Relaxed structures: amorphous SiO2/HfO2 with an oxide layer of 50% Nd and 50% Ta

Each slab has the added oxide between SiO2 below and HfO2 above. Learned potentials melted, quenched and relaxed it. DFT then relaxed only its middle, for up to 12 steps.

A slab (Hf24Nd4O112Si24Ta4), relaxed in r2SCAN:
168
Lattice="10.5 0 0 0 10.5 0 0 0 30" pbc="T T F"
O 3.967 4.629 5.478
O 3.258 1.998 5.714
O 1.226 3.705 5.77
O 4.621 7.228 5.811
Si 2.859 3.557 6.073
O 6.643 5.344 6.141
Si 5.016 5.669 6.225
O 9.648 1.973 6.542
O 9.304 4.615 6.521
O 6.356 9.007 6.476
O 3.869 9.921 6.53
O 8.404 7.239 6.579
Si 4.815 8.59 6.745
O 8.76 9.915 6.703
Si 10.417 3.417 6.752
Si 8.084 5.656 6.906
Si 3.644 0.997 6.96
Si 7.81 8.662 7.108
Si 8.967 0.831 7.491
O 5.014 1.647 7.549
O 2.965 3.715 7.685
O 4.716 5.544 7.803
O 7.546 1.38 8.049
O 2.458 1.23 8.102
O 0.539 3.223 8.271
O 4.599 8.04 8.275
O 8.011 5.58 8.535
O 2.336 6.853 8.459
Si 2.073 2.758 8.637
Si 6.07 1.26 8.696
Si 3.93 6.607 8.701
O 7.625 8.585 8.741
O 9.85 0.458 8.785
O 5.637 10.237 9.064
O 10.43 6.488 9.259
O 0.984 8.976 9.35
Si 1.234 7.415 9.592
Si 9.16 5.63 9.759
O 5.91 2.375 9.865
Si 10.417 10.009 9.932
O 1.87 2.866 10.231
O 3.998 6.107 10.225
Si 7.976 8.209 10.262
O 9.921 4.372 10.555
O 9.199 9.18 10.646
Si 5.765 9.837 10.7
O 8.437 6.708 10.784
O 6.526 8.377 10.961
O 6.819 4.66 11.118
O 0.752 0.103 11.169
Si 5.917 3.358 11.164
Si 0.836 3.742 11.163
O 1.474 7.597 11.216
O 6.948 0.318 11.293
O 4.335 3.782 11.434
Si 3.52 5.17 11.438
O 1.903 4.899 11.641
O 4.489 9.832 11.624
O 6.415 2.536 12.498
O 0.478 2.861 12.513
Ta 1.099 9.129 12.502
Si 7.184 1.114 12.691
O 3.957 6.072 12.723
O 8.803 1.343 12.819
Nd 7.509 5.826 12.989
Si 10.313 1.558 13.347
O 10.003 8.467 13.253
O 2.533 8.825 13.519
O 0.735 0.28 13.609
O 9.393 5.177 13.752
Nd 4.804 9.115 13.772
O 6.557 0.374 13.978
O 7.507 8.043 13.971
Si 4.163 5.664 14.251
Si 8.949 8.535 14.5
O 5.72 5.399 14.599
O 3.185 4.415 14.694
Nd 0.505 4.292 14.755
O 10.306 2.148 14.895
O 3.963 6.988 15.166
O 4.15 0.136 15.325
O 8.969 9.937 15.374
O 9.723 7.507 15.536
O 2.486 1.919 16.155
O 7.414 6.331 16.185
Nd 6.427 0.714 16.332
Si 3.042 0.394 16.427
Ta 5.583 6.717 16.396
O 5.513 8.618 16.391
Hf 10.107 0.662 16.452
Ta 3.428 3.578 16.47
O 1.679 10.011 16.623
O 5.111 2.722 16.707
O 9.482 4.511 16.742
O 8.499 1.74 16.831
Ta 9.178 6.348 16.913
O 1.738 4.37 17.013
O 4.534 5.139 17.2
O 3.822 0.246 17.907
O 0.296 7.154 18.019
O 10.173 10.052 18.212
O 0.021 2.135 18.288
O 5.901 7.109 18.265
Hf 8.607 3.174 18.369
Hf 1.36 8.88 18.429
O 6.751 10.006 18.359
O 6.761 2.123 18.548
O 3.231 7.955 18.457
O 3.286 2.957 18.551
O 8.429 6.62 18.558
Hf 5.059 9.024 18.623
Hf 5.35 3.613 18.789
Hf 1.291 3.708 18.904
O 7.148 4.557 19.013
O 9.959 4.549 19.375
O 1.725 10.414 19.778
Hf 3.364 1.194 19.921
O 1.825 5.338 19.883
Hf 6.813 6.388 19.915
Hf 10.237 6.474 19.935
Hf 6.942 0.729 20.032
Hf 10.26 0.803 19.977
O 4.872 5.245 19.964
Hf 3.368 6.57 20.003
O 4.946 10.402 20.174
O 8.672 2.304 20.259
O 5.013 2.467 20.442
O 1.384 7.799 20.36
O 5.139 7.789 20.442
O 8.63 10.29 20.379
O 1.579 2.388 20.458
O 8.54 7.394 20.626
O 3.317 1.256 22.098
O 6.813 1.258 22.096
O 10.312 1.256 22.093
O 3.316 6.506 22.096
O 6.81 6.507 22.098
O 10.315 6.505 22.094
O 3.317 3.783 22.289
O 6.811 3.784 22.291
O 10.316 3.781 22.289
O 3.317 9.033 22.29
O 6.812 9.035 22.288
O 10.314 9.033 22.289
Hf 1.567 2.667 22.577
Hf 5.064 2.666 22.581
Hf 8.563 2.667 22.578
Hf 1.565 7.918 22.575
Hf 5.065 7.916 22.579
Hf 8.564 7.918 22.578
Hf 3.317 0.002 23.681
Hf 6.815 0.004 23.68
Hf 10.316 0.005 23.678
Hf 3.316 5.253 23.68
Hf 6.813 5.252 23.682
Hf 10.316 5.253 23.677
O 1.562 6.547 24.047
O 8.566 6.544 24.048
O 1.561 1.298 24.05
O 5.068 1.297 24.056
O 8.567 1.297 24.053
O 1.568 4.105 24.104
O 5.063 4.103 24.111
O 8.564 4.103 24.104
O 5.064 6.546 24.054
O 1.567 9.357 24.102
O 5.066 9.354 24.107
O 8.564 9.355 24.104

A slab (Hf24Nd4O112Si24Ta4), relaxed in r2SCAN:
168
Lattice="10.5 0 0 0 10.5 0 0 0 30" pbc="T T F"
O 2.502 4.258 5.223
O 5.231 5.897 5.445
O 10.445 3.09 5.641
Si 3.899 4.96 5.872
O 7.493 2.953 6.067
O 7.966 6.501 6.102
Si 1.437 3.488 6.236
O 4.702 3.563 6.2
Si 9.06 3.06 6.582
Si 6.396 6.218 6.589
O 0.376 6.528 6.615
O 3.147 6.063 6.845
O 2.119 2.193 6.9
Si 6.14 3.351 6.949
Si 9.309 6.097 6.985
O 9.16 4.525 7.226
O 5.918 7.503 7.445
O 6.425 4.864 7.526
Si 1.668 5.991 7.535
O 9.197 1.808 7.615
O 1.319 4.409 7.596
O 5.834 2.175 8.019
O 5.696 10.062 8.183
O 3.481 0.656 8.265
O 9.209 6.753 8.433
Si 2.323 1.757 8.452
Si 6.169 8.598 8.604
Si 5.029 0.92 8.683
O 7.749 8.847 8.796
O 0.892 1.212 8.974
O 1.892 6.64 9.015
Si 9.854 1.72 9.097
O 2.621 3.172 9.354
Si 8.8 7.854 9.461
Si 2.292 4.788 9.827
O 9.67 3.15 9.903
O 5.358 8.046 9.895
O 10.082 8.617 10.026
O 9.264 0.62 10.139
O 5.154 1.149 10.258
O 3.726 5.135 10.477
O 7.94 7.081 10.559
O 0.992 4.752 10.802
Si 9.883 9.89 11.013
Si 10.111 3.991 11.23
O 3.412 9.183 11.241
Si 4.77 8.326 11.366
O 6.298 5.317 11.497
O 0.831 10.149 11.67
O 8.94 5.022 11.829
Si 4.68 5.369 11.784
Si 7.689 6.087 11.75
O 8.705 9.457 12.047
O 4.384 6.935 12.163
O 5.993 9.025 12.219
Nd 4.732 1.858 12.28
Si 2.318 9.844 12.287
O 10.382 3.03 12.496
O 2.99 0.672 12.824
O 4.368 4.184 12.829
Si 7.47 8.856 12.905
O 7.738 7.168 13.052
O 2.152 8.641 13.398
O 0.681 5.923 13.702
O 8.673 1.558 13.84
Si 10.087 2.307 13.912
O 6.059 1.563 14.085
O 0.802 1.346 14.29
Ta 2.046 6.959 14.251
O 7.444 9.737 14.262
Si 7.401 0.868 14.631
O 7.024 4.606 14.57
Nd 8.945 5.47 14.689
O 3.629 6.185 14.819
O 10.096 3.439 15.13
Nd 5.03 4.116 15.228
O 0.111 9.633 15.42
Si 0.873 0.511 15.693
O 1.633 7.412 16.027
O 2.433 0.636 16.119
O 6.056 7.921 16.126
O 7.652 1.054 16.227
O 8.867 7.192 16.167
O 4.363 2.372 16.685
O 10.423 1.391 16.758
Nd 3.892 7.579 16.919
Hf 0.016 8.292 16.937
Si 3.689 0.999 17.093
Ta 10.424 3.396 17.121
O 5.05 5.508 17.119
O 8.98 4.714 17.235
O 1.188 4.763 17.163
O 4.667 10.175 17.245
Ta 7.413 7.781 17.265
O 8.659 9.276 17.574
O 1.207 9.577 17.753
Hf 8.593 0.741 17.941
O 7.295 6.262 18.513
O 9.082 2.733 18.569
O 1.035 2.824 18.692
O 3.217 0.963 18.769
O 3.214 6.273 18.779
O 10.334 7.415 18.789
O 6.414 8.585 18.827
Hf 4.996 4.948 18.968
O 3.465 3.709 19.098
O 6.675 3.719 19.09
Ta 8.392 4.662 19.126
O 6.992 0.813 19.199
Hf 1.75 4.816 19.18
O 3.389 8.874 19.208
Hf 5.091 10.091 19.291
O 10.089 0.518 19.535
Hf 1.54 10.108 19.571
O 10.228 4.838 19.713
Hf 10.469 2.333 20.394
Hf 3.295 2.269 20.536
O 5.149 6.301 20.453
Hf 6.617 2.281 20.598
Hf 3.302 7.402 20.566
Hf 6.884 7.509 20.567
O 4.953 1.027 20.715
O 8.29 5.924 20.7
O 1.637 6.208 20.739
Hf 10.172 6.937 20.657
O 1.659 1.11 20.892
O 8.515 3.199 20.934
O 1.65 3.582 21.022
O 8.614 8.474 21.007
O 1.512 8.709 21.006
O 5.183 8.801 21.044
O 5.062 3.519 21.051
O 3.326 2.307 22.676
O 6.828 2.309 22.675
O 10.328 2.307 22.676
O 3.327 7.557 22.679
O 6.831 7.558 22.678
O 10.329 7.557 22.678
O 3.333 4.833 22.872
O 6.833 4.836 22.87
O 10.334 4.834 22.872
O 3.332 10.083 22.872
O 6.832 10.084 22.869
O 10.332 10.083 22.872
Hf 1.582 3.719 23.162
Hf 5.083 3.72 23.16
Hf 8.583 3.721 23.16
Hf 1.581 8.969 23.163
Hf 5.082 8.971 23.161
Hf 8.582 8.97 23.162
Hf 3.333 1.056 24.26
Hf 6.833 1.056 24.258
Hf 10.332 1.056 24.26
Hf 3.334 6.304 24.262
Hf 6.834 6.305 24.261
Hf 10.334 6.305 24.262
O 1.579 2.349 24.635
O 5.08 2.35 24.631
O 8.579 2.35 24.631
O 1.579 7.598 24.637
O 5.08 7.599 24.634
O 8.582 7.6 24.635
O 1.585 5.157 24.687
O 5.085 5.158 24.686
O 8.584 5.159 24.685
O 1.583 10.407 24.686
O 5.084 10.409 24.685
O 8.582 10.408 24.685

A slab (Hf24Nd4O112Si24Ta4), relaxed in r2SCAN:
168
Lattice="10.5 0 0 0 10.5 0 0 0 30" pbc="T T F"
O 4.016 4.548 5.472
O 9.2 5.596 5.543
O 1.372 5.433 5.591
O 5.059 8.904 5.552
O 6.581 5.103 5.678
O 3.246 7.139 5.651
O 7.426 7.683 5.717
O 5.934 2.507 5.835
O 7.062 10.428 5.79
O 8.515 2.015 5.939
O 2.529 9.743 5.93
O 0.161 3.307 6.111
Si 5.436 4.038 6.143
Si 2.9 5.617 6.059
Si 7.759 6.128 6.126
O 0.315 0.647 6.241
Si 3.629 8.592 6.223
Si 6.535 8.962 6.218
Si 0.003 4.905 6.265
Si 7.073 1.446 6.369
Si 9.963 1.967 6.641
Si 1.467 10.311 7.014
O 2.956 5.472 7.684
O 7.894 6.068 7.737
O 0.84 8.974 7.733
O 5.168 4.098 7.758
O 10.377 5.223 7.863
O 3.792 8.636 7.859
O 6.391 8.9 7.857
O 7.075 1.338 7.987
O 2.117 0.875 8.088
O 5.305 6.587 8.218
O 9.82 1.981 8.261
Si 4.356 5.309 8.482
O 4.625 1.343 8.567
Si 5.158 8.145 8.6
Si 9.157 5.873 8.716
O 9.779 7.35 9.198
Si 0.237 8.677 9.211
Si 3.173 1.117 9.28
Si 6.209 1.593 9.306
Si 9.257 1.076 9.63
O 9.848 10.026 9.567
O 8.572 5.168 10.046
O 7.627 1.06 10.131
O 2.728 2.44 10.098
O 4.395 5.091 10.052
O 4.616 8.292 10.124
O 1.599 8.395 10.116
O 5.798 2.814 10.271
O 3.205 10.405 10.352
Si 3.102 8.822 10.647
O 9.991 1.791 10.874
Si 5.151 4.066 11.058
Si 8.109 4.987 11.583
Si 2.626 2.816 11.679
O 6.471 4.726 11.782
O 1.165 3.423 11.987
O 3.909 3.782 12.033
Si 10.197 2.705 12.197
O 9.014 3.847 12.224
O 3.156 8.31 12.182
O 8.123 6.333 12.527
O 2.973 1.533 12.588
O 4.897 6.59 13.268
Si 3.378 7.223 13.355
O 2.205 6.085 13.473
O 10.121 1.933 13.586
O 5.444 2.102 13.772
Ta 6.708 6.383 13.817
Si 3.865 1.814 13.935
O 3.148 3.136 14.627
O 7.024 7.946 14.732
O 3.149 7.843 14.831
O 3.594 0.608 14.928
O 0.139 7.711 14.858
O 7.088 5.081 15.048
Ta 1.572 6.274 15.301
O 0.208 5.049 15.53
Nd 0.084 1.679 15.728
Nd 6.52 2.233 15.681
O 8.854 9.968 16.02
O 6.124 10.488 16.077
Si 3.164 3.532 16.197
O 2.883 5.141 16.189
O 1.091 10.134 16.19
Nd 3.475 9.501 16.323
Ta 10.338 8.759 16.351
Ta 7.059 8.971 16.466
O 8.672 2.688 16.63
O 4.642 3.024 16.808
Nd 8.841 5.096 16.808
O 1.876 2.735 16.854
O 1.495 7.526 16.919
O 8.65 7.587 16.946
O 5.413 8.063 16.969
O 10.384 1.244 18.499
O 6.748 1.424 18.542
O 7.172 3.99 18.47
O 10.38 8.963 18.535
O 7.213 9.226 18.483
O 3.343 1.186 18.593
O 10.272 3.79 18.58
O 10.278 6.411 18.68
O 3.372 6.495 18.717
O 3.312 8.976 18.679
Hf 8.604 2.429 18.824
O 3.283 3.722 18.834
O 6.901 6.613 18.76
Hf 1.59 2.438 18.923
Hf 4.959 2.433 18.911
Hf 1.616 7.556 18.997
Hf 5.058 7.58 18.963
Hf 8.643 7.639 19.107
Hf 10.366 10.341 20.117
Hf 6.847 10.423 20.138
Hf 10.335 5.003 20.215
Hf 3.359 5.093 20.231
Hf 6.897 5.064 20.179
Hf 3.33 10.329 20.18
O 8.605 0.938 20.29
O 1.589 0.931 20.384
O 5.077 0.938 20.395
O 1.582 6.147 20.453
O 5.125 6.14 20.454
O 8.62 6.165 20.543
O 5.217 8.911 20.522
O 1.504 3.621 20.629
O 5.217 3.625 20.559
O 8.611 3.6 20.606
O 1.562 8.899 20.601
O 8.657 8.948 20.647
O 3.367 4.782 22.289
O 6.869 4.784 22.288
O 10.367 4.782 22.287
O 3.366 10.035 22.3
O 6.869 10.033 22.298
O 10.366 10.034 22.303
O 3.368 2.254 22.488
O 6.865 2.255 22.488
O 10.366 2.255 22.489
O 3.367 7.508 22.493
O 6.866 7.507 22.492
O 10.367 7.507 22.493
Hf 1.617 3.369 22.77
Hf 5.116 3.368 22.772
Hf 8.615 3.369 22.77
Hf 1.617 8.622 22.785
Hf 5.118 8.62 22.783
Hf 8.617 8.621 22.784
Hf 3.367 0.785 23.883
Hf 6.866 0.783 23.882
Hf 10.365 0.787 23.884
Hf 3.366 6.03 23.875
Hf 6.866 6.03 23.875
Hf 10.366 6.029 23.875
O 1.616 4.734 24.245
O 5.118 4.734 24.245
O 8.619 4.735 24.245
O 1.617 1.93 24.299
O 5.115 1.928 24.303
O 8.614 1.93 24.301
O 1.617 7.174 24.304
O 5.115 7.174 24.305
O 8.614 7.175 24.303
O 1.618 9.988 24.26
O 5.121 9.986 24.257
O 8.615 9.988 24.259

A slab (Hf24Nd4O112Si24Ta4), relaxed in r2SCAN:
168
Lattice="10.5 0 0 0 10.5 0 0 0 30" pbc="T T F"
O 4.233 2.712 5.526
O 6.726 3.791 5.456
O 1.91 1.123 5.915
O 9.252 4.657 5.952
Si 5.255 3.833 6.141
O 4.84 5.424 6.12
O 0.233 6.815 6.269
O 0.331 9.541 6.291
Si 3.357 1.663 6.442
Si 7.985 3.82 6.484
O 4.16 0.255 6.67
O 8.543 8.26 6.745
O 8.288 2.269 6.803
Si 10.364 5.351 6.907
Si 10.164 8.204 6.904
Si 1.011 0.326 7.017
O 1.026 4.237 7.05
O 6.202 9.382 7.144
O 4.175 7.852 7.276
Si 4.406 6.244 7.486
Si 4.647 9.438 7.523
O 10.489 1.35 7.722
O 2.946 2.609 7.723
O 5.408 3.419 7.738
Si 7.622 9.087 7.798
O 7.623 4.59 7.874
O 3.037 5.492 7.876
Si 8.918 1.454 8.041
Si 2.288 4.052 8.052
O 8.337 10.475 8.134
O 1.908 10.267 8.241
O 9.9 5.67 8.44
O 10.433 8.205 8.518
Si 6.268 4.406 8.727
O 5.475 5.844 8.694
O 4.267 9.809 9.064
O 7.386 8.302 9.183
O 8.599 2.178 9.438
Si 10.288 6.881 9.446
O 1.845 3.992 9.586
Si 2.825 10.295 9.574
O 6.605 3.692 10.158
O 1.18 6.827 10.262
O 3.006 1.075 10.544
O 2.251 9.147 10.496
Si 7.574 2.457 10.649
O 9.194 7.291 10.641
Si 7.667 7.889 10.705
Si 1.147 4.08 11.026
O 10.254 4.867 11.095
O 6.689 1.231 11.225
Si 1.68 7.939 11.321
O 0.738 2.555 11.45
O 6.981 6.578 11.396
O 7.265 9.18 11.585
O 8.53 2.819 11.931
O 4.696 10.117 11.889
O 4.65 5.436 12
Si 3.532 0.788 12.092
O 2.179 4.647 12.143
Si 6.283 10.379 12.113
O 2.765 7.257 12.254
O 0.522 8.636 12.267
Si 10.017 2.262 12.444
O 10.048 0.65 12.611
Si 5.992 6.075 12.642
Si 3.208 5.753 12.695
O 2.223 0.149 12.904
O 4.188 1.992 12.881
Nd 9.11 5.444 12.878
Si 0.712 10.087 13.017
O 6.843 4.876 13.35
O 5.701 7.344 13.572
O 6.508 0.086 13.71
O 10.147 3.109 13.807
Nd 6.04 2.691 14.044
O 8.591 7.729 14.045
O 3.419 5.825 14.274
O 0.294 6.113 14.266
O 0.396 9.675 14.552
Ta 10.316 7.752 14.968
Nd 6.602 8.621 15.056
O 8.019 2.251 15.19
O 1.463 1.988 15.555
O 4.554 3.344 15.61
Ta 9.763 2.485 15.689
O 1.736 7.918 15.898
Hf 3.073 6.51 16.076
Ta 2.885 2.992 16.317
O 2.186 4.681 16.281
O 4.682 7.702 16.542
Nd 1.692 10.247 16.531
O 9.98 0.889 16.745
O 9.724 4.021 16.654
O 9.589 7.802 16.672
O 3.725 1.054 16.931
O 3.003 3.12 18.249
O 3.269 6.116 18.249
O 3.272 9.523 18.416
O 5.765 9.727 18.386
O 8.429 2.517 18.485
O 8.505 6.081 18.486
O 0.608 9.609 18.482
O 8.542 9.593 18.527
O 5.497 2.505 18.604
O 0.469 2.566 18.608
O 5.745 6.02 18.593
O 0.497 6.091 18.558
Ta 4.518 0.712 18.663
Hf 9.68 4.349 18.721
Hf 4.539 7.814 18.672
Hf 9.66 0.858 18.832
Hf 9.672 7.794 18.764
Hf 4.503 4.406 18.94
O 3.067 0.959 19.926
Hf 7.103 2.548 20.01
Hf 1.82 2.693 20.021
Hf 1.857 6.121 19.997
Hf 7.181 6.073 20.032
Hf 1.897 9.552 20.032
Hf 7.154 9.588 20.027
O 8.252 4.297 20.234
O 3.051 7.794 20.163
O 3.072 4.439 20.336
O 8.274 7.824 20.291
O 5.693 0.763 20.427
O 8.24 0.837 20.355
O 0.52 7.889 20.446
O 5.749 7.912 20.38
O 0.552 0.81 20.477
O 0.502 4.349 20.457
O 5.761 4.299 20.508
O 1.648 2.598 22.142
O 6.898 2.601 22.141
O 1.646 6.088 22.143
O 6.897 6.091 22.143
O 1.644 9.589 22.139
O 6.894 9.594 22.138
O 4.371 2.591 22.342
O 9.619 2.592 22.336
O 4.368 6.089 22.342
O 9.618 6.091 22.339
O 4.366 9.587 22.336
O 9.617 9.592 22.33
Hf 0.232 0.842 22.621
Hf 5.48 0.839 22.623
Hf 0.235 4.342 22.626
Hf 5.485 4.341 22.629
Hf 0.231 7.841 22.622
Hf 5.48 7.839 22.625
Hf 2.896 2.588 23.729
Hf 8.146 2.59 23.725
Hf 2.895 6.086 23.73
Hf 8.146 6.091 23.728
Hf 2.893 9.585 23.726
Hf 8.145 9.591 23.721
O 1.598 0.842 24.095
O 4.038 0.833 24.148
O 6.849 0.845 24.095
O 9.29 0.839 24.146
O 1.601 4.341 24.104
O 6.852 4.344 24.105
O 9.294 4.339 24.149
O 1.598 7.838 24.098
O 6.85 7.845 24.096
O 9.291 7.844 24.147
O 4.044 4.337 24.155
O 4.039 7.838 24.153

A slab (Hf24Nd4O112Si24Ta4), relaxed in r2SCAN:
168
Lattice="10.5 0 0 0 10.5 0 0 0 30" pbc="T T F"
O 2.177 1.953 5.186
O 4.917 3.121 5.448
O 10.025 1.533 5.604
O 7.594 2.522 5.7
O 1.139 9.95 5.706
O 7.888 10.375 5.833
Si 1.027 1.058 5.964
Si 3.613 2.255 5.959
O 4.228 0.771 6.133
Si 8.544 1.323 6.249
O 7.317 7.693 6.23
Si 6.32 3.353 6.285
O 6.665 4.953 6.292
O 0.892 7.412 6.445
O 9.104 5.886 6.566
O 3.289 8.769 6.584
O 0.946 4.78 6.787
Si 1.653 8.799 6.753
Si 7.343 9.203 6.833
Si 7.544 6.204 6.873
Si 0.102 6.146 7.094
Si 4.272 9.977 7.103
O 5.803 9.532 7.225
O 3.107 3.1 7.259
O 1.308 1.248 7.57
O 6.145 2.661 7.763
Si 2.081 4.221 7.794
O 8.712 1.345 7.893
O 3.034 5.487 8.15
O 8.376 9.32 8.113
O 1.35 9.315 8.295
O 3.615 0.023 8.488
O 7.179 6.339 8.451
Si 2.012 0.276 8.681
O 10.498 6.438 8.674
Si 8.544 0.18 9.017
O 1.26 4.063 9.236
Si 5.788 3.146 9.334
O 4.321 3.837 9.537
Si 3.863 5.421 9.592
Si 0.086 5.159 9.787
O 7.203 0.111 9.888
Si 6.811 5.903 9.914
O 6.808 4.26 9.987
O 5.204 6.293 9.963
O 9.721 0.48 10.056
O 9.404 4.232 10.247
O 1.672 0.334 10.251
O 5.621 1.975 10.401
O 10.092 8.597 10.572
O 7.95 6.663 10.823
Si 0.293 10.058 10.848
O 2.88 5.473 10.852
O 4.833 10.048 10.897
Si 6.114 0.53 10.992
O 0.193 6.2 11.143
Si 9.419 7.303 11.286
Nd 2.695 3.128 11.833
O 2.736 8.423 11.764
O 0.563 2.336 12.124
Si 3.892 9.485 12.12
O 6.741 0.766 12.448
O 0.502 10.185 12.428
Nd 9.038 3.531 12.45
Hf 2.193 6.531 12.528
O 9.213 7.631 12.837
O 3.449 0.35 12.928
O 5.028 8.724 13.007
O 1.74 4.609 13.123
Si 0.363 1.112 13.205
O 9.239 1.239 13.389
O 3.85 6.401 13.467
O 9.429 5.217 13.822
O 3.63 2.854 13.89
Si 9.861 6.739 14.047
O 0.972 7.03 14.086
Ta 7.498 0.943 14.336
O 7.593 2.889 14.347
O 1.356 1.365 14.431
O 5.782 4.949 14.508
Si 5.412 8.915 14.536
Ta 3.747 1.192 14.737
O 6.891 9.523 14.653
Si 4.647 6.024 14.791
O 5.632 1.515 15.096
O 5.431 7.438 15.276
O 4.235 9.751 15.309
Nd 1.751 3.667 15.434
O 9.501 7.423 15.474
O 8.535 0.652 15.842
Hf 6.451 3.666 15.894
O 3.63 5.571 15.969
O 2.179 8.48 16.31
O 3.017 1.794 16.377
O 0.726 5.371 16.454
Ta 0.811 7.192 16.571
Nd 7.508 7.604 16.712
O 7.128 5.267 16.948
O 0.169 2.837 17.165
O 4.845 3.538 17.202
O 6.026 9.373 17.273
O 7.587 2.759 17.385
Hf 3.849 8.878 17.362
Hf 9.234 1.391 17.584
O 10.131 7.613 17.932
O 0.167 0.074 18.044
O 4.236 0.248 18.03
Hf 3.981 5.339 18.02
O 4.89 7.24 18.023
O 2.239 6.636 18.098
Hf 3.772 2.16 18.34
O 2.512 3.93 18.4
O 7.951 0.235 18.696
O 9.311 5.12 18.705
Hf 7.523 4.184 18.816
Hf 0.421 3.867 18.868
O 7.668 7.792 18.938
Ta 6.147 10.434 18.853
O 5.7 5.022 19.157
O 2.697 9.063 19.163
O 5.582 1.803 19.44
O 9.38 2.523 19.407
O 2.201 1.599 19.596
Hf 1.12 10.286 19.627
Hf 9.363 7.021 19.758
Hf 5.91 7.049 19.882
Hf 2.102 7.283 19.985
O 5.644 9.098 20.031
O 0.653 5.776 20.185
O 3.864 6.207 20.229
O 0.378 8.452 20.305
O 7.624 5.913 20.35
O 7.465 3.438 20.925
O 0.575 3.365 21.026
O 3.989 3.414 21.03
O 0.403 0.763 21.335
O 7.501 0.99 21.448
O 4.013 0.948 21.488
Hf 9.179 2.298 21.534
Hf 2.356 2.32 21.606
Hf 5.721 2.276 21.571
O 2.244 6.744 21.991
O 5.745 6.743 21.986
O 9.258 6.74 21.99
Hf 0.515 5.207 22.19
Hf 4.015 5.21 22.188
Hf 7.52 5.208 22.188
O 2.264 4.221 22.687
O 5.765 4.224 22.685
O 9.264 4.217 22.695
O 2.248 9.315 22.668
O 5.754 9.316 22.656
O 9.248 9.311 22.671
Hf 0.494 10.413 23.215
Hf 3.995 10.416 23.205
Hf 7.497 10.415 23.217
O 9.255 1.247 23.388
O 2.254 1.251 23.37
O 5.753 1.251 23.372
Hf 2.251 7.647 23.797
Hf 9.254 7.643 23.798
Hf 5.752 7.652 23.792
O 0.505 6.392 23.935
O 4.005 6.396 23.929
O 7.505 6.398 23.926
O 0.5 8.833 24.517
O 4.007 8.838 24.508
O 7.494 8.836 24.517
